Relaxed structures: amorphous Zr57Ta28Si15

A learned potential made each cell by melting and quenching, and DFT then relaxed it at 0 K.

A cell of the glass, with its volume free (15 Si, 28 Ta and 57 Zr atoms), relaxed in r2SCAN:
100
Lattice="12.6922 0 0 0 12.6922 0 0 0 12.6922" pbc="T T T"
Ta 0.548 5.838 0.389
Ta 12.388 1.772 0.493
Ta 6.619 10.059 0.559
Zr 1.56 10.809 0.697
Si 7.187 2.951 0.798
Zr 8.449 5.448 0.854
Zr 10.47 11.661 0.854
Ta 9.695 2.035 1.087
Zr 4.529 12.112 1.074
Zr 7.446 0.17 1.267
Zr 2.312 3.662 1.419
Ta 3.993 9.082 1.71
Zr 11.055 4.491 1.791
Si 3.011 6.387 1.832
Zr 5.564 5.03 1.928
Ta 0.991 8.167 2.033
Zr 10.586 7.601 2.092
Si 8.837 9.98 2.241
Ta 7.362 7.797 2.554
Ta 12.557 12.617 2.625
Zr 2.308 1.124 2.713
Zr 5.193 2.187 2.676
Zr 12.016 10.142 3.338
Ta 2.401 10.563 3.349
Zr 8.179 3.1 3.409
Zr 0.488 5.268 3.449
Zr 6.386 10.254 3.481
Zr 11.176 2.203 3.589
Ta 4.942 7.345 3.764
Zr 9.584 12.233 3.798
Si 7.131 0.543 3.984
Zr 3.512 4.543 4.197
Zr 9.203 5.939 4.152
Zr 4.54 12.35 4.182
Zr 2.176 7.568 4.469
Ta 1.067 2.885 4.941
Zr 9.131 9.135 4.88
Zr 11.869 7.458 5.022
Zr 6.371 5.111 5.15
Ta 1.508 12.491 5.094
Si 3.447 1.789 5.218
Si 1.094 9.81 5.568
Ta 6.09 1.992 5.818
Ta 6.625 8.268 5.768
Zr 3.93 9.793 5.829
Ta 8.906 1.476 5.969
Zr 11.606 0.632 6.108
Zr 11.066 4.152 6.132
Zr 6.72 11.478 6.174
Ta 1.388 5.378 6.282
Si 9.383 11.55 6.543
Zr 4.176 6.665 6.635
Zr 11.362 9.731 6.885
Zr 9.269 6.862 7.041
Zr 3.913 3.659 7.082
Zr 1.437 1.626 7.441
Zr 7.936 3.908 7.538
Zr 4.26 0.314 7.565
Si 11.962 6.486 7.616
Zr 1.542 8.028 7.668
Si 6.634 6.564 7.829
Zr 0.99 11.418 7.823
Zr 8.212 9.533 8.278
Zr 7.799 0.516 8.487
Si 5.839 2.391 8.619
Ta 10.283 2.354 8.635
Ta 3.341 10.241 8.627
Zr 0.382 4.025 8.703
Si 2.854 5.546 8.82
Zr 10.898 12.011 8.854
Ta 10.308 5.067 9.041
Ta 5.821 10.88 9.062
Ta 5.396 4.834 9.457
Zr 4.484 7.699 9.55
Zr 10.726 8.2 9.554
Zr 3.19 2.676 9.801
Ta 0.163 1.532 10.111
Ta 2.585 12.356 10.097
Zr 7.974 6.371 10.244
Zr 0.914 9.694 10.185
Zr 0.562 6.477 10.325
Zr 7.862 2.977 10.696
Si 6.729 8.94 10.705
Zr 5.487 0.545 10.775
Zr 8.005 11.372 11.011
Si 10.681 10.486 11.099
Zr 10.086 0.904 11.197
Zr 11.006 3.772 11.426
Zr 4.21 10.135 11.505
Si 1.049 3.617 11.563
Ta 0.009 12.096 11.569
Zr 3.42 5.24 11.72
Si 6.275 4.868 11.901
Ta 10.629 6.454 11.99
Ta 2.352 7.94 12.248
Zr 2.403 1.156 12.363
Ta 4.842 2.73 12.388
Zr 8.966 8.685 12.361
Ta 12.19 8.696 12.424
Zr 5.629 7.394 12.648

A cell of the glass, with its volume free (15 Si, 28 Ta and 57 Zr atoms), relaxed in r2SCAN:
100
Lattice="12.7081 0 0 0 12.7081 0 0 0 12.7081" pbc="T T T"
Ta 7.417 4.14 0.022
Zr 6.563 9.615 0.064
Si 1.857 12.575 0.13
Zr 0.863 7.655 0.237
Ta 9.538 9.776 0.23
Si 12.457 4.964 0.439
Zr 4.571 11.762 0.414
Zr 10.507 0.347 0.611
Ta 5.268 6.271 0.553
Ta 6.143 1.72 0.735
Zr 8.018 7.133 0.714
Zr 12.534 10.454 0.688
Zr 3.638 8.713 1.102
Zr 7.781 12.126 1.163
Ta 4.411 3.738 1.578
Ta 11.656 2.829 1.822
Zr 9.821 5.083 2.004
Ta 3.222 1.216 2.123
Zr 8.774 2.239 2.164
Ta 1.582 3.725 2.346
Zr 10.747 8.467 2.346
Zr 0.281 0.341 2.408
Si 8.055 9.439 2.421
Ta 2.29 10.955 2.365
Ta 6.841 4.81 2.549
Zr 3.349 6.077 2.993
Zr 12.519 6.125 3.004
Zr 5.922 7.798 3.038
Zr 10.091 11.31 3.237
Ta 1.334 8.347 3.288
Zr 5.632 11.098 3.312
Si 12.638 10.486 3.494
Zr 5.937 1.77 3.557
Zr 8.653 6.835 4.143
Ta 11.425 3.764 4.188
Ta 3.64 9.27 4.199
Ta 10.594 1.199 4.331
Ta 0.972 2.078 4.526
Zr 3.695 3.143 4.592
Zr 2.935 12.498 4.75
Zr 7.818 0.12 4.944
Zr 8.762 3.648 5.072
Zr 11.328 8.71 5.197
Zr 8.219 9.747 5.285
Zr 6.26 5.108 5.442
Ta 12.687 12.421 5.398
Zr 1.259 4.81 5.498
Ta 10.983 5.613 5.931
Ta 6.168 7.834 5.853
Zr 1.369 9.857 5.92
Zr 3.281 6.961 5.974
Zr 5.014 0.525 6.297
Ta 10.207 11.856 6.281
Zr 5.11 10.235 6.56
Ta 11.69 2.343 6.745
Si 9.253 1.526 6.806
Zr 6.831 2.438 7.248
Zr 8.716 6.889 7.203
Zr 1.867 2.098 7.382
Zr 4.404 4.317 7.445
Zr 0.001 7.267 7.68
Si 12.681 4.48 7.854
Si 7.456 9.257 7.939
Zr 7.626 12.071 7.948
Zr 10.414 9.54 7.985
Zr 2.804 11.655 8.005
Si 7.061 4.878 8.252
Ta 3.057 8.675 8.328
Zr 9.907 4.141 8.482
Zr 5.594 7.156 8.517
Zr 12.343 12.296 8.486
Si 0.697 9.79 8.585
Zr 2.443 5.728 8.738
Zr 4.485 1.653 9.038
Si 10.399 6.93 9.415
Zr 9.742 1.148 9.535
Ta 12.324 2.466 9.582
Zr 5.384 9.982 9.828
Si 2.341 3.331 10.121
Si 1.296 7.798 10.138
Ta 1.761 0.764 10.154
Ta 7.404 2.998 10.172
Ta 8.498 8.562 10.343
Ta 8.154 5.754 10.397
Zr 12.642 5.427 10.481
Si 3.942 12.161 10.5
Zr 5.086 4.736 10.627
Zr 11.671 9.131 10.642
Zr 9.257 11.304 10.751
Zr 6.531 0.15 10.895
Ta 3.734 7.588 10.992
Zr 2.038 10.303 11.045
Si 6.287 7.44 11.099
Ta 12.216 12.611 11.319
Zr 10.392 3.439 11.802
Zr 3.831 1.925 11.988
Si 8.449 1.587 12.128
Zr 10.501 6.834 12.237
Zr 0.794 2.475 12.418
Zr 2.553 5.258 12.489

A cell of the glass, with its volume free (15 Si, 28 Ta and 57 Zr atoms), relaxed in r2SCAN:
100
Lattice="12.7124 0 0 0 12.7124 0 0 0 12.7124" pbc="T T T"
Zr 0.7 1.405 0.097
Zr 1.995 6.375 0.332
Ta 6.568 8.537 0.379
Zr 10.461 9.462 0.58
Zr 8.234 11.36 0.593
Ta 11.272 6.685 0.69
Si 10.823 4.171 0.799
Zr 8.23 5.683 1.024
Ta 0.532 8.911 1.024
Zr 3.796 8.938 1.268
Ta 5.152 6.229 1.391
Zr 2.481 11.873 1.508
Zr 3.448 3.249 1.735
Zr 8.66 2.566 1.763
Ta 6.167 3.614 1.845
Zr 5.913 0.567 1.937
Zr 0.64 4.171 1.917
Ta 11.39 1.936 2.16
Zr 12.061 11.644 2.503
Si 0.369 6.768 2.622
Ta 6.782 10.453 2.623
Zr 8.407 7.806 2.829
Si 9.525 10.296 2.975
Ta 1.247 1.44 3.08
Zr 10.645 5.314 3.277
Zr 2.961 6.081 3.442
Ta 11.41 8.56 3.427
Si 6.451 6.047 3.477
Zr 1.803 8.927 3.628
Ta 4.386 11.189 3.639
Zr 8.948 0.077 3.65
Zr 5.189 8.39 3.97
Ta 4.026 1.242 4.097
Si 6.623 2.021 4.15
Si 10.057 2.684 4.213
Si 2.476 3.501 4.206
Ta 8.017 4.28 4.252
Zr 1.638 11.897 4.768
Zr 5.012 4.263 4.905
Zr 12.628 3.611 4.967
Zr 8.171 9.516 5.249
Ta 6.477 12.305 5.219
Ta 10.811 10.755 5.251
Zr 11.703 0.831 5.37
Zr 0.354 6.638 5.362
Zr 10.05 7.044 5.7
Si 3.374 9.877 5.692
Ta 2.056 1.774 6.144
Zr 6.867 6.798 6.111
Zr 8.497 1.575 6.283
Zr 0.644 9.671 6.402
Zr 3.376 7.285 6.451
Ta 4.029 12.287 6.504
Zr 10.028 4.066 6.585
Si 7.256 4.154 6.764
Zr 5.135 2.12 6.932
Zr 2.32 4.634 6.877
Zr 5.822 10 7.154
Ta 8.806 11.337 7.297
Ta 11.634 11.956 7.795
Zr 10.812 8.969 7.88
Zr 12.438 2.371 8.063
Ta 6.821 0.344 8.229
Zr 12.217 5.433 8.206
Zr 5.104 4.786 8.303
Ta 0.929 7.702 8.325
Zr 1.729 12.6 8.305
Si 5.321 7.537 8.396
Ta 7.865 8.622 8.425
Zr 9.001 6.169 8.507
Zr 3.057 9.697 8.498
Zr 9.609 0.898 9.161
Zr 7.724 3.341 9.317
Si 10.411 3.741 9.283
Zr 2.561 2.749 9.401
Ta 0.355 10.219 9.49
Zr 4.638 12.262 9.54
Si 5.251 2.247 9.759
Zr 2.92 6.282 9.766
Zr 7.479 10.913 10.109
Ta 12.325 0.387 10.318
Zr 10.335 10.795 10.309
Zr 5.18 9.216 10.497
Zr 6.714 6.359 10.705
Zr 12.039 7.773 10.871
Zr 12.535 4.376 11.158
Ta 9.822 5.381 11.236
Ta 2.445 11.632 11.17
Zr 8.915 8.049 11.26
Ta 2.227 8.838 11.327
Zr 7.071 1.089 11.556
Zr 10.081 2.429 11.633
Zr 4.916 4.266 11.685
Si 4.345 7.151 11.919
Si 2.235 3.724 12.038
Zr 3.818 1.33 12.083
Si 7.617 3.73 12.075
Ta 0.001 11.029 12.197
Ta 10.658 0 12.668
Zr 5.268 11.279 12.656

A cell of the glass, with its volume free (15 Si, 28 Ta and 57 Zr atoms), relaxed in r2SCAN:
100
Lattice="12.6935 0 0 0 12.6935 0 0 0 12.6935" pbc="T T T"
Zr 7.53 10.17 0.202
Si 10.474 10.527 0.239
Zr 4.452 12.118 0.202
Ta 1.164 4.715 0.447
Zr 11.17 2.98 0.738
Si 5.114 8.956 0.897
Zr 2.403 9.661 0.923
Zr 7.026 3.063 0.986
Zr 12.033 0.026 1.358
Zr 6.712 6.153 1.399
Si 9.374 5.224 1.506
Zr 9.846 8.083 1.454
Si 2.03 12.431 1.493
Zr 3.946 4.138 1.685
Ta 0.714 7.309 1.654
Zr 6.81 12.676 2.173
Ta 4.098 1.196 2.348
Ta 9.179 1.485 2.264
Ta 9.452 11.398 2.482
Zr 3.733 7.2 2.638
Zr 12.369 10.024 2.552
Zr 1.222 2.435 2.692
Zr 11.693 5.098 2.959
Si 1.732 5.16 2.985
Zr 7.02 8.695 3
Zr 4.586 10.644 3.244
Ta 6.129 2.595 3.507
Ta 11.362 2.063 3.697
Si 11.579 7.734 3.674
Zr 8.67 3.903 3.768
Si 2.225 9.339 3.8
Ta 9.005 6.725 3.851
Ta 6.245 5.784 4.22
Zr 1.85 12.12 4.241
Si 7.391 11.021 4.354
Zr 9.792 9.511 4.708
Zr 11.379 12.062 4.775
Zr 8.53 0.804 4.878
Zr 3.292 2.316 4.905
Zr 1.299 6.925 4.949
Zr 3.516 4.994 4.991
Zr 5.518 0.279 5.247
Ta 0.438 4.197 5.316
Zr 4.377 8.072 5.288
Ta 11.073 6.196 5.796
Zr 0.157 9.288 5.835
Zr 6.187 3.352 6.026
Si 5.668 10.409 6.041
Zr 0.432 1.595 6.051
Zr 7.396 8.274 6.085
Zr 10.193 3.27 6.292
Ta 3.14 10.426 6.387
Zr 8.274 5.498 6.561
Zr 8.296 11.208 7.048
Zr 3.192 0.61 7.183
Zr 5.297 6.093 7.193
Si 11.03 10.725 7.267
Ta 0.665 11.799 7.328
Ta 10.723 0.647 7.543
Zr 7.855 1.769 7.736
Ta 0.066 6.47 7.775
Zr 10.132 8.285 7.807
Ta 12.137 3.629 7.993
Zr 2.184 4.175 7.975
Zr 2.61 7.864 8.02
Ta 5.346 8.943 8.219
Zr 5.601 12.018 8.429
Zr 4.739 3.051 8.602
Ta 7.603 7.152 8.872
Ta 0.244 9.468 8.99
Ta 2.804 10.954 9.002
Ta 7.116 4.436 9.086
Zr 10.126 5.435 9.081
Zr 0.804 1.281 9.286
Ta 8.539 12.529 9.538
Ta 4.398 6.063 9.736
Ta 7.559 9.825 9.673
Zr 10.057 2.323 9.911
Si 11.638 7.456 9.929
Zr 11.017 11.429 10.11
Zr 3.684 0.798 10.378
Zr 1.272 6.35 10.456
Ta 0.025 3.684 10.727
Si 2.191 8.979 10.742
Zr 6.761 1.926 10.753
Zr 4.686 9.896 10.942
Ta 2.926 3.895 11.012
Zr 9.544 8.465 11.09
Si 6.536 11.943 11.11
Si 12.001 1.12 11.548
Zr 6.559 7.578 11.462
Zr 1.343 11.655 11.476
Ta 5.655 4.569 11.59
Zr 8.517 4.914 11.633
Zr 12.503 8.917 12.113
Zr 9.134 0.293 12.395
Zr 11.345 5.976 12.355
Zr 3.525 6.887 12.366
Ta 1.748 1.861 12.553
Si 4.482 2.237 12.566

A cell of the glass, with its volume free (15 Si, 28 Ta and 57 Zr atoms), relaxed in r2SCAN:
100
Lattice="12.6931 0 0 0 12.6931 0 0 0 12.6931" pbc="T T T"
Si 6.013 1.335 0.014
Zr 7.916 7.802 0.237
Zr 11.706 2.654 0.365
Zr 9.953 4.998 0.368
Ta 2.496 10.795 0.582
Ta 1.724 8.09 0.827
Zr 10.48 12.578 1.053
Ta 12.42 10.095 1.198
Zr 4.587 8.546 1.291
Si 6.679 10.232 1.283
Ta 3.84 1.204 1.373
Zr 5.628 5.908 1.366
Zr 0.673 5.02 1.666
Si 1.333 2.194 2.035
Ta 9.145 10.275 1.964
Zr 7.313 0.11 2.101
Zr 6.513 3.114 2.315
Zr 10.176 7.823 2.34
Zr 3.498 3.875 2.504
Ta 8.07 5.713 2.474
Ta 9.522 2.365 2.558
Si 3.004 6.648 2.731
Zr 4.465 11.364 2.696
Zr 1.494 12.234 2.825
Ta 7.171 8.4 3.184
Ta 2.171 9.449 3.215
Ta 11.895 1.101 3.353
Zr 10.716 4.984 3.462
Zr 0.379 7.432 3.496
Si 9.609 12.373 3.665
Zr 11.749 10.535 3.903
Ta 5.147 1.191 4.087
Si 4.713 8.997 4.102
Ta 0.318 3.446 4.286
Si 8.31 3.996 4.427
Zr 5.533 6.061 4.427
Zr 2.518 1.709 4.823
Zr 6.409 11.242 4.884
Zr 7.852 1.292 5.043
Si 10.881 8.02 4.961
Zr 9.002 9.881 5.016
Zr 2.274 5.161 5.108
Ta 8.552 6.63 5.083
Si 4.484 3.58 5.157
Zr 10.651 2.454 5.524
Zr 2.915 11.189 5.452
Zr 2.879 7.988 5.852
Zr 12.057 5.91 6.03
Zr 0.442 0.465 6.217
Zr 6.491 8.492 6.221
Ta 6.689 3.568 6.426
Zr 10.466 12.13 6.447
Zr 12.621 9.526 6.629
Zr 9.411 4.53 7.094
Si 4.811 10.69 7.309
Zr 5.556 0.789 7.367
Zr 0.552 3.491 7.368
Zr 4.367 5.463 7.381
Zr 9.803 7.835 7.477
Ta 3.463 2.728 7.698
Zr 8.562 1.492 7.915
Zr 7.55 11.115 7.887
Zr 1.485 6.316 8.038
Ta 2.844 0.006 8.053
Si 11.361 1.545 8.095
Zr 7.216 6.159 8.086
Zr 2.352 9.664 8.547
Si 11.449 5.459 8.622
Zr 4.872 8.258 8.83
Zr 0.163 11.858 9.075
Zr 10.222 10.614 9.223
Zr 6.169 3.549 9.338
Zr 11.979 8.046 9.468
Zr 0.89 2.046 9.843
Zr 7.963 8.732 9.808
Ta 5.178 11.146 9.789
Ta 3.054 4.293 10.019
Zr 9.793 3.457 10.069
Zr 7.113 0.789 10.29
Zr 9.473 6.349 10.399
Zr 10.414 0.763 10.547
Ta 2.025 7.134 10.464
Zr 3.905 1.338 10.616
Si 2.625 11.54 10.585
Zr 0.166 4.881 10.899
Zr 5.465 6.429 11.003
Ta 3.495 9.111 11.311
Ta 0.75 9.714 11.26
Si 5.999 9.238 11.542
Si 11.579 11.393 11.586
Zr 8.07 11.197 11.801
Ta 7.497 4.709 12.005
Ta 10.269 9.227 12.028
Ta 4.915 3.673 12.268
Zr 0.913 0.305 12.437
Ta 2.139 3.078 12.432
Zr 12.051 7.174 12.522
Ta 5.005 11.558 12.468
Ta 8.573 2.181 12.682
Ta 2.99 5.755 12.656

A cell of the glass, with its volume free (15 Si, 28 Ta and 57 Zr atoms), relaxed in r2SCAN:
100
Lattice="12.6841 0 0 0 12.6841 0 0 0 12.6841" pbc="T T T"
Si 5.673 8.081 0.273
Ta 7.1 12.32 0.539
Zr 11.943 1.261 0.571
Ta 10.576 6.083 0.834
Zr 7.022 5.068 0.935
Zr 8.372 7.977 0.874
Zr 3.485 6.445 1.291
Zr 2.835 0.121 1.385
Zr 2.103 3.184 1.41
Ta 9.776 11.338 1.361
Ta 0.552 6.041 1.534
Zr 0.361 11.173 1.46
Zr 3.769 9.652 1.647
Zr 8.785 1.642 1.744
Ta 11.134 8.831 1.709
Zr 5.554 2.065 1.916
Ta 6.875 9.973 2.045
Si 9.216 4.228 2.196
Zr 11.713 3.599 2.681
Ta 5.969 7.295 2.882
Ta 5.335 12.045 2.896
Si 11.035 0.489 3.044
Zr 1.203 8.652 3.033
Zr 4.413 4.659 3.232
Zr 0.864 1.298 3.529
Zr 8.791 6.478 3.566
Zr 11.77 6.911 3.844
Ta 9.032 9.338 3.825
Zr 8.664 12.224 3.812
Zr 1.51 4.822 3.906
Ta 11.544 10.545 3.899
Zr 7.074 3.988 3.953
Zr 2.261 11.255 4.02
Zr 3.618 1.833 4.387
Ta 5.106 9.567 4.449
Zr 3.442 7.322 4.58
Zr 9.415 2.533 4.704
Ta 6.496 1.221 4.895
Ta 6.135 6.175 5.449
Si 4.521 12.008 5.419
Ta 7.074 11.059 5.501
Si 1.214 2.816 5.84
Zr 11.691 0.737 5.865
Zr 11.448 4.494 5.853
Si 8.634 5.179 6.019
Si 0.288 10.991 6.14
Zr 0.371 8.327 6.239
Zr 9.984 7.483 6.307
Zr 10.187 10.488 6.424
Zr 4.738 3.919 6.451
Zr 2.201 0.224 6.615
Zr 7.008 8.514 6.571
Zr 1.944 5.5 6.705
Zr 2.916 9.877 6.67
Zr 8.462 0.308 7.118
Zr 7.521 3.041 7.113
Ta 5.212 1 7.365
Si 10.355 2.389 7.616
Zr 4.321 7.348 7.804
Si 12.099 6.332 7.886
Zr 5.511 10.848 7.892
Ta 2.875 2.562 7.985
Zr 6.828 5.755 8.303
Zr 0.227 3.68 8.363
Ta 8.478 10.316 8.649
Zr 9.842 4.958 8.721
Si 8.668 7.686 8.681
Zr 0.867 10.777 8.88
Zr 10.762 12.317 8.925
Si 0.963 0.908 8.961
Ta 3.214 4.954 9.244
Zr 1.511 7.622 9.215
Zr 11.129 8.609 9.204
Si 3.56 9.729 9.434
Ta 3.458 12.602 9.524
Ta 8.729 2.15 9.658
Zr 5.319 2.81 9.663
Zr 6.369 8.536 9.93
Zr 6.856 12.621 10.071
Zr 11.635 2.215 10.394
Si 7.622 4.326 10.509
Zr 11.861 5.837 10.746
Zr 2.059 2.612 10.899
Ta 8.755 6.587 11.04
Zr 5.466 5.847 11.111
Ta 3.559 8.031 11.425
Ta 1.158 0.086 11.454
Zr 8.567 10.151 11.545
Zr 11.64 10.79 11.543
Ta 2.265 10.501 11.626
Ta 9.441 0.462 11.724
Zr 2.01 5.473 11.715
Zr 5.139 10.656 11.749
Si 10.646 8.173 11.867
Ta 4.541 0.912 11.986
Ta 7.016 2.231 12.078
Zr 9.751 3.649 12.107
Ta 4.376 3.704 12.426
Zr 0.711 8.216 12.414
Si 12.442 3.955 12.682
